Relaxed surfaces of TeO2 (P2/c)

Miller indices refer to the conventional cell with roughly a = 6.6 Å, b = 5.2 Å, c = 35.8 Å, beta = 88.4°. A slab's termination, or an adsorbate's site, needn't be the most stable one. Unless it was free, the lattice is the bulk crystal's, which may come from another functional.

A (11-2) slab (156 O and 78 Te atoms), relaxed in r2SCAN+rVV10 with the first 112 atoms held:
234
Lattice="8.4217 0 0 2.7979 36.8501 0 0 0 28.7147" pbc="T T F"
O 7.596 16.658 11.705
O 3.093 25.371 11.654
O 5.259 32.485 11.654
Te 6.805 13.016 11.763
Te 2.715 12.97 11.88
O 9.412 13.975 11.89
O 4.638 35.128 11.886
O 3.316 14.846 12.043
O 2.964 17.537 11.981
O 9.538 30.543 12.077
O 5.066 9.864 12.215
Te 1.624 15.87 12.224
Te 5.883 15.941 12.221
Te 3.659 31.543 12.176
O 4.989 12.553 12.317
Te 7.998 31.494 12.285
O 8.73 33.33 12.285
O 5.015 27.231 12.426
O 1.273 6.454 12.458
Te 2.005 8.29 12.458
Te 4.121 23.843 12.522
Te 8.38 23.915 12.519
O 4.937 29.921 12.528
Te 6.344 8.242 12.567
O 8.887 9.241 12.666
O 6.688 24.939 12.699
O 7.039 22.247 12.762
O 5.366 4.657 12.856
O 9.013 25.81 12.853
Te 7.288 26.815 12.862
O 2.407 23.126 13.038
Te 3.199 26.769 12.979
O 4.744 7.299 13.088
O 6.911 14.413 13.089
O 2.881 20.494 13.233
O 1.493 1.328 13.414
Te 2.487 3.133 13.434
Te 6.692 3.099 13.407
O 7.063 11.705 13.376
O 0.791 4.017 13.552
O 2.664 12.503 13.64
O 7.089 6.709 13.705
Te 5.324 11.01 13.711
O 8.446 36.457 13.813
O 4.093 25.19 13.932
O 5.05 2.264 14.027
Te 3.912 18.933 14.07
Te 8.088 18.909 14.079
O 4.587 22.539 14.119
O 2.966 5.061 14.23
O 6.361 9.252 14.239
O 6.451 19.952 14.22
O 6.776 17.235 14.313
O 4.619 33.003 14.339
Te 5.525 34.815 14.337
Te 1.266 5.948 14.378
Te 5.452 5.869 14.353
O 2.172 7.76 14.376
O 8.437 23.528 14.401
Te 9.761 34.894 14.362
O 8.762 20.811 14.495
O 8.852 31.51 14.476
O 3.825 35.702 14.485
O 2.204 18.224 14.595
Te 2.879 21.829 14.645
Te 7.125 21.854 14.636
O 7.364 1.648 14.688
O 2.698 15.572 14.782
O 6.767 4.306 14.902
Te 9.888 29.753 15.004
O 8.124 34.053 15.01
O 4.127 28.259 15.074
O 6 36.746 15.163
Te 1.506 0.78 15.281
Te 5.722 0.813 15.308
O 2.5 2.584 15.301
O 8.15 29.058 15.338
O 3.91 20.269 15.482
O 8.302 26.349 15.626
O 10.469 33.463 15.626
Te 3.592 13.994 15.735
O 4.384 17.636 15.677
Te 7.925 13.948 15.852
O 6.199 14.953 15.862
O 9.847 36.106 15.858
O 8.525 15.824 16.016
O 8.173 18.515 15.953
O 6.326 31.521 16.049
Te 8.868 32.521 16.148
O 1.854 10.842 16.187
Te 6.833 16.848 16.196
Te 2.67 16.92 16.193
O 1.776 13.532 16.289
Te 4.786 32.472 16.257
O 5.518 34.309 16.257
O 6.482 7.432 16.43
Te 7.214 9.268 16.43
O 10.224 28.209 16.398
Te 3.132 9.22 16.539
Te 9.33 24.821 16.494
Te 5.167 24.893 16.491
O 10.146 30.899 16.5
O 5.674 10.219 16.638
O 3.827 23.226 16.734
O 3.475 25.917 16.671
O 2.153 5.635 16.828
O 5.801 26.788 16.825
Te 4.075 27.793 16.834
O 7.616 24.104 17.01
Te 8.408 27.747 16.951
O 1.531 8.277 17.061
O 3.698 15.392 17.061
O 2.663 26.601 7.333
O 6.597 24.494 7.659
O 8.572 9.154 8.308
O 4.519 5.383 8.449
O 8.442 26.455 8.414
Te 1.218 7.402 8.485
Te 7.447 22.907 8.538
O 9.933 24.016 8.516
Te 5.078 7.227 8.576
O 3.43 8.041 8.647
Te 3.2 23.002 8.554
O 1.82 21.311 8.742
O 8.559 3.714 8.791
O 7.971 6.451 8.934
Te 2.138 25.94 8.901
O 5.7 22.209 8.969
Te 6.809 25.881 9.006
O 3.855 24.75 9.07
O 6.188 19.52 9.198
O 4.79 0.327 9.377
Te 1.428 2.187 9.395
Te 5.773 2.085 9.468
O 4.016 2.966 9.553
O 1.89 5.806 9.595
O 3.3 35.489 9.791
O 8.215 1.311 9.958
O 7.42 24.281 9.99
Te 8.458 9.856 10.122
Te 2.85 17.869 10.1
Te 7.146 17.971 10.112
O 9.643 18.911 10.111
Te 8.652 4.991 10.201
O 1.293 11.128 10.172
O 7.822 21.661 10.167
O 6.162 4.035 10.277
O 1.17 8.216 10.317
Te 4.416 4.798 10.357
O 5.331 6.789 10.4
O 1.563 16.232 10.357
O 3.257 22.486 10.422
O 7.87 32.03 10.373
Te 8.774 33.777 10.377
Te 4.541 33.905 10.391
O 7.059 34.699 10.423
O 3.544 19.757 10.468
O 3.608 30.554 10.528
O 5.422 17.245 10.617
Te 1.931 20.854 10.565
Te 6.102 20.873 10.559
O 2.121 0.76 10.686
O 1.573 3.424 10.838
O 5.947 14.556 10.822
Te 4.571 28.826 11.014
O 2.891 33.107 11.007
O 7.332 27.189 11.063
O 9.226 35.71 11.197
Te 7.52 36.577 11.216
O 5.774 1.561 11.304
Te 3.315 36.675 11.266
O 2.875 28.118 11.439
O 7.168 19.322 11.478
O 8.044 21.44 17.237
O 3.916 12.645 17.276
O 6.641 2.352 17.411
Te 3.476 4.087 17.448
Te 7.693 4.185 17.499
O 5.987 5.053 17.518
O 3.9 7.655 17.707
Te 2.22 11.937 17.7
O 7.88 13.573 17.652
O 2.42 0.488 17.877
O 9.266 26.206 17.892
O 1.872 3.153 18.029
Te 4.86 19.909 18.15
O 9.79 23.517 18.098
O 3.183 10.208 18.186
Te 9.111 19.889 18.156
O 3.246 21.005 18.247
O 8.153 6.063 18.292
Te 2.25 6.857 18.323
Te 6.439 6.986 18.338
O 7.343 8.732 18.342
O 3.534 18.277 18.293
O 9.881 33.973 18.315
O 5.228 24.531 18.357
O 5.62 32.547 18.398
Te 10.796 35.964 18.358
O 9.051 36.728 18.438
O 7.39 19.102 18.548
O 5.498 29.635 18.543
Te 6.56 35.772 18.514
O 5.57 21.852 18.604
Te 8.067 22.791 18.603
Te 3.941 22.894 18.614
Te 6.755 30.907 18.593
O 7.793 16.482 18.725
O 4.199 2.602 18.757
O 3.491 5.274 18.924
O 4.901 34.957 19.12
O 8.398 0.947 19.162
Te 6.642 1.828 19.246
Te 2.565 1.726 19.319
O 7.625 3.586 19.338
O 9.025 21.243 19.517
O 2.936 16.013 19.645
Te 8.403 14.881 19.709
O 9.513 18.554 19.746
Te 4.653 14.822 19.814
O 7.242 34.311 19.781
O 3.856 0.198 19.924
O 4.971 19.451 19.973
O 3.361 32.722 20.067
Te 10.134 33.535 20.139
O 5.28 16.747 20.198
Te 3.591 17.761 20.16
Te 7.766 17.856 20.177
Te 5.573 33.36 20.23
O 6.77 14.308 20.301
O 10.693 35.379 20.266
O 6.64 31.609 20.406
O 8.616 16.269 21.056
O 4.127 14.162 21.382
